Relaxed point defects in MgSc2O4 (Fd-3m)

Each is one defect in a periodic cell, named by the atoms that it adds and removes. Nearby atoms may have rearranged, and its site needn't be the most stable one. Unless it was free, the lattice is the bulk crystal's, which may come from another functional.

Sc in place of one O atom (Mg12O47Sc25, charge +1, atomic moments summing to 1.5 μB), loosely relaxed in r2SCAN:
84
Lattice="-8.7457 -4.3729 4.3729 -4.3729 4.3729 8.7457 -4.3729 8.7457 -4.3729" pbc="T T T"
Sc -4.387 6.524 -2.079
Sc -6.549 8.775 -2.106
O -6.527 6.645 -2.047
Sc -2.158 2.246 0.014
O -10.938 4.336 -0.04
Sc -8.708 4.365 0.043
Sc -6.579 6.583 0.047
O -4.464 6.64 -0.014
O -6.499 8.696 -0.032
O -4.24 2.136 0.056
O -6.624 4.468 0.109
O -8.818 6.53 0.094
Mg -12.951 4.509 0.412
Sc -11.035 6.463 0.41
Mg -7.618 1.101 1.096
Mg -7.627 9.878 1.127
O -4.214 0.163 2.017
O -11.014 2.125 2.134
O -2.229 2.144 2.114
O -8.658 4.498 2.137
O -6.576 6.518 2.141
Sc -10.919 0.025 2.199
O -6.453 2.27 2.24
Sc -4.337 2.255 2.162
Sc -6.549 4.401 2.223
Sc -10.91 8.786 2.242
O -8.801 -0.069 2.255
O -13.244 4.232 2.322
O -4.425 4.333 2.298
Sc -8.664 6.636 2.285
O -8.781 8.772 2.333
Mg -5.298 -0.925 3.089
Mg -9.856 3.332 3.269
Mg -5.43 7.685 3.308
O -8.747 -2.205 4.308
O -10.859 -0.041 4.309
Sc -6.56 2.144 4.325
O -4.427 2.256 4.295
O -6.459 4.293 4.325
O -8.798 6.698 4.349
O -10.843 8.716 4.337
O -6.592 -0.06 4.411
Sc -8.752 0.03 4.373
O -8.683 2.126 4.422
Sc -13.1 4.393 4.402
Sc -4.36 4.358 4.393
Sc -10.926 6.571 4.405
Sc -8.752 8.803 4.41
O -10.998 4.47 4.477
O -13.025 6.501 4.473
O -6.63 8.85 4.47
O -8.679 11.074 4.49
Mg -12.014 1.122 5.506
Mg -7.633 5.491 5.464
Mg -12.011 9.85 5.502
O -6.678 2.115 6.399
O -8.66 0.073 6.47
Sc -8.758 2.182 6.525
O -13.012 4.466 6.521
O -10.978 6.508 6.528
Sc -15.256 8.729 6.533
O -8.667 8.835 6.509
O -8.775 4.311 6.624
Sc -10.906 4.403 6.585
O -4.281 4.439 6.58
Sc -13.081 6.574 6.584
O -6.46 6.647 6.645
O -10.85 2.28 6.675
O -15.197 6.648 6.664
O -13.178 8.692 6.673
Mg -5.563 3.175 7.481
Mg -9.789 -1.093 7.648
Mg -9.823 7.673 7.679
O -8.77 2.285 8.681
O -10.777 4.313 8.705
Sc -8.654 4.395 8.686
O -13.169 6.639 8.701
O -10.976 0.087 8.841
O -12.998 2.12 8.841
Sc -10.876 2.21 8.765
O -6.395 4.455 8.833
Sc -15.263 6.558 8.776
Sc -13.131 2.216 10.891
O -10.962 2.134 10.994

Sc in place of one O atom (Mg12O47Sc25, charge +3), loosely relaxed in r2SCAN:
84
Lattice="-8.7457 -4.3729 4.3729 -4.3729 4.3729 8.7457 -4.3729 8.7457 -4.3729" pbc="T T T"
Sc -4.383 6.526 -2.083
Sc -6.551 8.782 -2.111
O -6.525 6.651 -2.039
O -4.24 2.14 0.049
Sc -2.188 2.228 0.012
Sc -8.677 4.345 0.045
O -10.946 4.398 -0.02
Sc -6.539 6.596 0.041
O -4.462 6.644 -0.017
O -6.499 8.688 -0.034
O -6.634 4.481 0.103
O -8.885 6.513 0.123
Mg -12.997 4.478 0.376
Sc -11.048 6.43 0.401
Mg -7.626 1.1 1.098
Mg -7.631 9.873 1.13
O -4.211 0.169 2.017
O -11.014 2.121 2.131
O -2.225 2.147 2.109
O -8.643 4.51 2.144
O -6.59 6.516 2.139
Sc -10.922 0.017 2.197
O -6.45 2.265 2.248
Sc -4.323 2.253 2.161
Sc -6.532 4.396 2.214
O -8.801 -0.073 2.276
O -13.233 4.244 2.3
O -4.426 4.331 2.295
Sc -8.636 6.629 2.312
Sc -10.921 8.815 2.283
O -8.803 8.751 2.329
Mg -5.288 -0.924 3.079
Mg -9.849 3.332 3.264
Mg -5.421 7.688 3.299
O -8.706 -2.206 4.332
O -10.834 -0.065 4.319
Sc -6.551 2.185 4.319
O -4.446 2.252 4.301
O -6.457 4.278 4.324
O -8.798 6.7 4.349
O -10.845 8.718 4.332
Sc -8.776 0.061 4.379
O -8.664 2.103 4.412
Sc -13.091 4.404 4.386
Sc -4.345 4.367 4.39
Sc -10.915 6.58 4.419
Sc -8.749 8.802 4.417
O -6.618 -0.15 4.453
O -10.988 4.488 4.468
O -13.009 6.508 4.466
O -6.631 8.857 4.463
O -8.672 11.074 4.477
Mg -12.01 1.118 5.506
Mg -7.627 5.487 5.475
Mg -12.021 9.856 5.513
O -6.675 2.09 6.386
O -8.648 0.088 6.477
Sc -8.771 2.197 6.529
O -13.01 4.473 6.511
O -10.986 6.508 6.506
Sc -15.252 8.723 6.516
O -8.663 8.836 6.507
O -8.775 4.304 6.622
Sc -10.913 4.397 6.585
O -4.272 4.45 6.579
Sc -13.097 6.567 6.577
O -6.449 6.649 6.649
O -10.847 2.279 6.672
O -15.207 6.659 6.675
O -13.181 8.686 6.689
Mg -5.569 3.177 7.453
Mg -9.787 -1.088 7.647
Mg -9.828 7.672 7.667
O -8.77 2.291 8.675
O -10.78 4.31 8.707
Sc -8.669 4.398 8.691
O -13.189 6.659 8.711
O -10.975 0.095 8.845
O -12.997 2.119 8.839
Sc -10.878 2.209 8.761
O -6.392 4.462 8.819
Sc -15.269 6.539 8.78
Sc -13.128 2.22 10.876
O -10.963 2.134 11.019

Sc in place of one O atom (Mg12O47Sc25, charge +5), loosely relaxed in r2SCAN:
84
Lattice="-8.7457 -4.3729 4.3729 -4.3729 4.3729 8.7457 -4.3729 8.7457 -4.3729" pbc="T T T"
Sc -4.374 6.534 -2.096
Sc -6.527 8.796 -2.114
O -6.524 6.651 -2.03
O -10.966 4.386 -0.053
Sc -2.194 2.234 0.013
Sc -8.681 4.347 0.042
Sc -6.474 6.588 0.026
O -4.441 6.651 -0.024
O -6.499 8.675 -0.034
O -4.235 2.136 0.057
O -6.643 4.489 0.108
O -8.932 6.526 0.196
Mg -13.002 4.477 0.395
Mg -7.629 1.084 1.102
Mg -7.642 9.853 1.119
O -4.177 0.183 2.001
O -11.016 2.122 2.132
O -2.213 2.155 2.109
Sc -10.941 0.018 2.202
Sc -4.308 2.251 2.162
Sc -6.52 4.359 2.193
O -8.665 4.546 2.151
O -6.548 6.509 2.16
O -8.814 -0.09 2.271
O -6.457 2.255 2.253
O -13.206 4.258 2.307
O -4.437 4.326 2.28
Sc -8.479 6.617 2.31
O -8.867 8.675 2.286
Mg -5.155 -0.802 3.203
Mg -9.852 3.331 3.281
Mg -5.397 7.701 3.315
O -8.718 -2.22 4.297
O -10.838 -0.062 4.316
Sc -6.574 2.23 4.302
O -4.468 2.233 4.303
O -6.468 4.279 4.314
O -8.832 6.699 4.31
O -10.857 8.688 4.295
Sc -6.701 -2.334 4.362
Sc -8.792 0.056 4.366
O -8.672 2.095 4.418
Sc -13.061 4.431 4.376
Sc -4.345 4.366 4.366
Sc -8.746 8.826 4.399
O -6.612 -0.182 4.518
O -10.964 4.541 4.478
O -12.959 6.532 4.481
O -6.65 8.853 4.451
O -8.682 11.059 4.462
Sc -10.881 6.62 4.663
Mg -12.012 1.11 5.505
Mg -7.655 5.473 5.465
Mg -12.032 9.854 5.518
O -6.685 2.117 6.404
O -8.613 0.059 6.475
Sc -8.806 2.2 6.53
O -13.011 4.47 6.506
O -4.273 4.454 6.546
Sc -15.27 8.648 6.472
O -8.685 8.836 6.48
Sc -6.562 0.203 6.636
O -8.793 4.289 6.618
Sc -10.934 4.36 6.618
Sc -13.13 6.541 6.616
O -10.988 6.507 6.61
O -6.485 6.646 6.632
O -10.858 2.266 6.687
O -15.221 6.623 6.672
O -13.201 8.673 6.693
Mg -5.57 3.223 7.451
Mg -9.78 -1.089 7.655
Mg -9.801 7.694 7.718
O -8.775 2.278 8.67
O -10.783 4.288 8.718
Sc -8.665 4.393 8.69
O -13.199 6.662 8.726
O -10.976 0.087 8.832
O -12.986 2.114 8.828
Sc -10.868 2.202 8.768
O -6.383 4.472 8.821
Sc -15.271 6.54 8.799
Sc -13.21 2.209 10.83
O -10.946 2.14 11.102

Sc in place of one O atom (Mg12O47Sc25, charge -1), loosely relaxed in r2SCAN:
84
Lattice="-8.7457 -4.3729 4.3729 -4.3729 4.3729 8.7457 -4.3729 8.7457 -4.3729" pbc="T T T"
Sc -4.383 6.519 -2.076
O -6.529 6.646 -2.053
Sc -6.545 8.783 -2.112
O -4.242 2.151 0.048
Sc -2.147 2.251 0.008
O -10.973 4.328 0.009
Sc -6.598 6.562 0.04
O -4.465 6.63 -0.01
O -6.505 8.702 -0.041
Sc -8.741 4.369 0.053
O -6.619 4.45 0.108
O -8.818 6.563 0.097
Sc -11.028 6.462 0.304
Mg -12.96 4.496 0.412
Mg -7.609 1.101 1.097
Mg -7.628 9.88 1.121
O -4.2 0.173 2.008
O -11.019 2.134 2.143
O -2.214 2.15 2.114
O -6.597 6.53 2.14
O -8.793 -0.055 2.245
Sc -10.905 0.031 2.2
O -6.442 2.266 2.231
Sc -4.326 2.267 2.155
Sc -6.548 4.395 2.222
O -8.657 4.49 2.154
Sc -10.922 8.754 2.227
O -13.235 4.239 2.324
O -4.423 4.344 2.294
Sc -8.69 6.629 2.29
O -8.785 8.773 2.318
Mg -5.267 -0.872 3.11
Mg -9.863 3.331 3.274
Mg -5.436 7.682 3.307
O -8.739 -2.236 4.314
O -10.866 -0.027 4.31
Sc -6.573 2.136 4.326
O -4.426 2.25 4.291
O -6.453 4.307 4.328
O -10.847 8.723 4.34
Sc -8.739 0.002 4.376
O -6.572 -0.044 4.399
O -8.691 2.135 4.412
Sc -13.112 4.384 4.412
Sc -4.348 4.362 4.407
Sc -10.919 6.579 4.4
O -8.793 6.687 4.352
Sc -8.746 8.81 4.4
O -11.006 4.474 4.477
O -13.017 6.499 4.469
O -6.631 8.833 4.466
O -8.698 11.062 4.49
Mg -12.01 1.122 5.507
Mg -7.629 5.485 5.465
Mg -12.014 9.856 5.5
O -6.683 2.101 6.41
O -8.661 0.059 6.49
Sc -8.767 2.169 6.514
O -13.018 4.457 6.523
O -10.977 6.515 6.514
O -8.669 8.826 6.506
O -8.782 4.315 6.612
Sc -10.912 4.393 6.602
O -4.285 4.42 6.592
O -15.2 6.629 6.65
Sc -13.095 6.585 6.598
O -6.463 6.638 6.64
Sc -15.257 8.753 6.556
O -10.852 2.275 6.675
O -13.174 8.711 6.676
Mg -5.567 3.16 7.483
Mg -9.791 -1.096 7.66
Mg -9.827 7.672 7.678
O -8.766 2.287 8.687
O -10.762 4.329 8.709
Sc -8.642 4.404 8.678
O -13.153 6.614 8.702
O -10.976 0.068 8.835
O -12.992 2.133 8.829
Sc -10.871 2.203 8.798
O -6.393 4.441 8.83
Sc -15.255 6.579 8.767
Sc -13.133 2.214 10.889
O -10.949 2.18 11.042

Sc in place of one O atom (Mg12O47Sc25, charge +2, atomic moments summing to 0.7 μB), loosely relaxed in r2SCAN:
84
Lattice="-8.7457 -4.3729 4.3729 -4.3729 4.3729 8.7457 -4.3729 8.7457 -4.3729" pbc="T T T"
Sc -4.388 6.527 -2.083
Sc -6.552 8.774 -2.107
O -6.526 6.647 -2.047
O -4.235 2.135 0.049
Sc -2.172 2.231 0.019
Sc -8.684 4.348 0.04
O -10.918 4.373 -0.026
Sc -6.561 6.592 0.047
O -4.464 6.639 -0.015
O -6.501 8.691 -0.03
O -6.631 4.479 0.105
O -8.85 6.516 0.105
Mg -12.964 4.505 0.401
Sc -11.04 6.448 0.449
Mg -7.622 1.101 1.096
Mg -7.624 9.88 1.13
O -4.218 0.159 2.02
O -11.014 2.118 2.136
O -2.231 2.143 2.115
O -8.65 4.505 2.135
O -6.574 6.514 2.14
Sc -10.928 0.017 2.19
Sc -4.335 2.25 2.161
O -6.45 2.269 2.241
Sc -6.544 4.406 2.227
O -8.808 -0.069 2.259
O -13.244 4.235 2.317
O -4.424 4.327 2.297
Sc -8.657 6.642 2.293
Sc -10.904 8.797 2.258
O -8.782 8.772 2.335
Mg -5.311 -0.945 3.067
Mg -9.854 3.338 3.261
Mg -5.429 7.687 3.304
O -8.726 -2.18 4.327
O -10.839 -0.06 4.315
Sc -6.548 2.164 4.323
O -4.439 2.253 4.3
O -6.454 4.283 4.33
O -10.843 8.718 4.34
O -6.615 -0.098 4.427
Sc -8.773 0.062 4.365
O -8.665 2.114 4.411
Sc -13.095 4.393 4.396
Sc -4.348 4.365 4.393
Sc -10.92 6.573 4.403
O -8.796 6.699 4.355
Sc -8.759 8.796 4.414
O -10.992 4.476 4.474
O -13.018 6.498 4.475
O -6.632 8.861 4.464
O -8.674 11.083 4.483
Mg -12.015 1.117 5.505
Mg -7.627 5.49 5.471
Mg -12.017 9.853 5.504
O -6.682 2.11 6.39
O -8.651 0.077 6.46
Sc -8.761 2.187 6.533
O -13.012 4.469 6.518
O -10.988 6.505 6.526
Sc -15.251 8.734 6.531
O -8.665 8.834 6.512
O -8.777 4.308 6.624
Sc -10.91 4.399 6.583
O -4.274 4.446 6.587
Sc -13.091 6.569 6.582
O -10.846 2.276 6.667
O -6.45 6.649 6.65
O -15.203 6.66 6.672
O -13.175 8.685 6.677
Mg -5.567 3.174 7.467
Mg -9.78 -1.097 7.644
Mg -9.828 7.671 7.674
O -8.775 2.288 8.676
O -10.78 4.309 8.704
Sc -8.669 4.393 8.69
O -13.185 6.654 8.711
O -10.973 0.085 8.84
O -13.005 2.118 8.841
Sc -10.886 2.205 8.758
O -6.392 4.461 8.824
Sc -15.27 6.554 8.779
Sc -13.118 2.218 10.892
O -10.966 2.13 10.965

Sc in place of one O atom (Mg12O47Sc25, charge +4, atomic moments summing to 0.5 μB), loosely relaxed in r2SCAN:
84
Lattice="-8.7457 -4.3729 4.3729 -4.3729 4.3729 8.7457 -4.3729 8.7457 -4.3729" pbc="T T T"
Sc -4.379 6.529 -2.089
Sc -6.536 8.791 -2.111
O -6.524 6.652 -2.036
Sc -2.189 2.234 0.015
Sc -8.671 4.345 0.038
O -10.956 4.394 -0.032
Sc -6.512 6.595 0.033
O -4.454 6.646 -0.018
O -6.493 8.685 -0.033
O -4.236 2.14 0.05
O -6.634 4.484 0.105
O -8.886 6.521 0.138
Sc -11.057 6.425 0.197
Mg -13.003 4.473 0.385
Mg -7.628 1.094 1.102
Mg -7.637 9.865 1.12
O -4.189 0.184 2.006
O -11.014 2.12 2.132
O -2.22 2.155 2.11
O -8.659 4.527 2.142
Sc -10.934 0.016 2.197
Sc -4.317 2.258 2.161
Sc -6.532 4.38 2.207
O -6.596 6.516 2.152
O -8.81 -0.079 2.275
O -6.454 2.263 2.252
O -13.219 4.249 2.303
O -4.435 4.335 2.291
Sc -8.586 6.623 2.297
O -8.831 8.718 2.304
Mg -5.231 -0.872 3.109
Mg -9.851 3.333 3.271
Mg -5.416 7.69 3.305
O -8.71 -2.212 4.319
O -10.836 -0.061 4.316
Sc -6.559 2.201 4.312
O -4.454 2.251 4.301
O -6.464 4.276 4.323
O -8.81 6.702 4.327
O -10.849 8.704 4.309
Sc -8.784 0.067 4.372
O -8.669 2.105 4.418
Sc -13.074 4.414 4.379
Sc -4.347 4.369 4.381
Sc -8.744 8.819 4.402
O -6.612 -0.148 4.466
O -10.974 4.511 4.477
O -12.984 6.518 4.473
Sc -10.893 6.601 4.537
O -6.638 8.857 4.456
O -8.676 11.066 4.469
Mg -12.011 1.115 5.507
Mg -7.64 5.482 5.47
Mg -12.022 9.853 5.514
O -6.677 2.078 6.399
O -8.634 0.071 6.475
Sc -8.783 2.192 6.533
O -13.011 4.467 6.509
O -10.985 6.508 6.541
Sc -15.262 8.688 6.503
O -8.675 8.835 6.491
Sc -6.556 0.106 6.632
O -8.782 4.293 6.621
Sc -10.924 4.375 6.602
O -4.274 4.451 6.569
Sc -13.118 6.552 6.593
O -6.464 6.648 6.643
O -10.85 2.27 6.689
O -15.215 6.642 6.674
O -13.189 8.677 6.687
Mg -5.573 3.191 7.45
Mg -9.786 -1.088 7.655
Mg -9.814 7.682 7.688
O -8.774 2.285 8.68
O -10.78 4.299 8.716
Sc -8.663 4.398 8.689
O -13.192 6.659 8.715
O -10.976 0.097 8.847
O -12.99 2.12 8.841
Sc -10.873 2.208 8.771
O -6.39 4.466 8.818
Sc -15.268 6.54 8.792
Sc -13.166 2.215 10.862
O -10.959 2.133 11.121

Sc in place of one Mg atom (Mg11O48Sc25, charge +1), loosely relaxed in r2SCAN:
84
Lattice="-8.7457 -4.3729 4.3729 -4.3729 4.3729 8.7457 -4.3729 8.7457 -4.3729" pbc="T T T"
Sc -4.38 6.522 -2.18
O -6.484 6.631 -2.113
O -10.857 4.298 -0.076
O -4.449 6.632 -0.076
O -6.484 8.668 -0.078
Sc -2.22 2.193 -0.012
Sc -8.706 4.365 -0.011
Sc -6.56 6.558 -0.003
O -4.3 2.11 0.073
O -6.626 4.444 0.072
O -8.678 6.479 0.075
Mg -7.649 1.091 1.089
Sc -12.023 5.465 1.089
Mg -7.653 9.838 1.09
O -4.301 0.074 2.108
O -11.01 2.118 2.103
O -2.254 2.105 2.103
O -8.676 4.45 2.104
O -6.626 6.484 2.11
Sc -2.221 -0.01 2.189
Sc -4.374 2.191 2.188
Sc -6.555 4.366 2.189
Sc -8.707 6.563 2.191
O -8.82 -0.074 2.258
O -6.485 2.257 2.258
O -13.189 4.299 2.255
O -4.446 4.298 2.259
O -10.858 6.632 2.257
O -8.819 8.67 2.26
Mg -5.463 -1.091 3.272
Mg -9.834 3.276 3.281
Mg -5.461 7.648 3.276
O -8.816 -2.114 4.297
O -10.857 -0.073 4.294
O -4.445 2.258 4.297
O -6.485 4.297 4.297
O -8.819 6.635 4.295
O -10.854 8.67 4.295
Sc -8.751 0.036 4.364
O -6.637 0.065 4.448
O -8.67 2.116 4.444
Sc -6.554 2.186 4.367
Sc -13.124 4.364 4.405
Sc -4.377 4.368 4.368
O -11.011 4.451 4.438
O -13.039 6.479 4.436
Sc -10.924 6.565 4.408
Sc -8.744 8.745 4.369
O -6.63 8.813 4.443
O -8.664 10.864 4.45
Mg -12.025 1.092 5.467
Mg -7.651 5.464 5.463
Mg -12.025 9.838 5.461
O -8.665 0.065 6.476
O -6.631 2.117 6.483
O -13.042 4.444 6.486
O -4.292 4.451 6.489
O -11.004 6.484 6.488
O -8.672 8.813 6.484
Sc -6.552 0.037 6.561
Sc -8.746 2.186 6.56
O -10.856 2.258 6.631
O -8.817 4.296 6.629
Sc -10.925 4.366 6.559
O -15.228 6.632 6.629
Sc -13.118 6.559 6.555
O -6.483 6.634 6.63
O -13.192 8.668 6.63
Mg -9.842 -1.091 7.65
Mg -5.467 3.278 7.648
Mg -9.836 7.647 7.653
Sc -10.926 2.188 8.74
O -8.818 2.258 8.669
O -10.856 4.297 8.668
Sc -8.748 4.367 8.738
Sc -15.295 6.522 8.734
O -13.191 6.633 8.666
O -11.005 0.072 8.812
O -13.042 2.11 8.812
O -6.625 4.452 8.822
Sc -10.925 -0.007 10.891
O -11.01 2.106 10.861
Sc -13.123 2.193 10.891
Sc -15.302 4.371 10.931
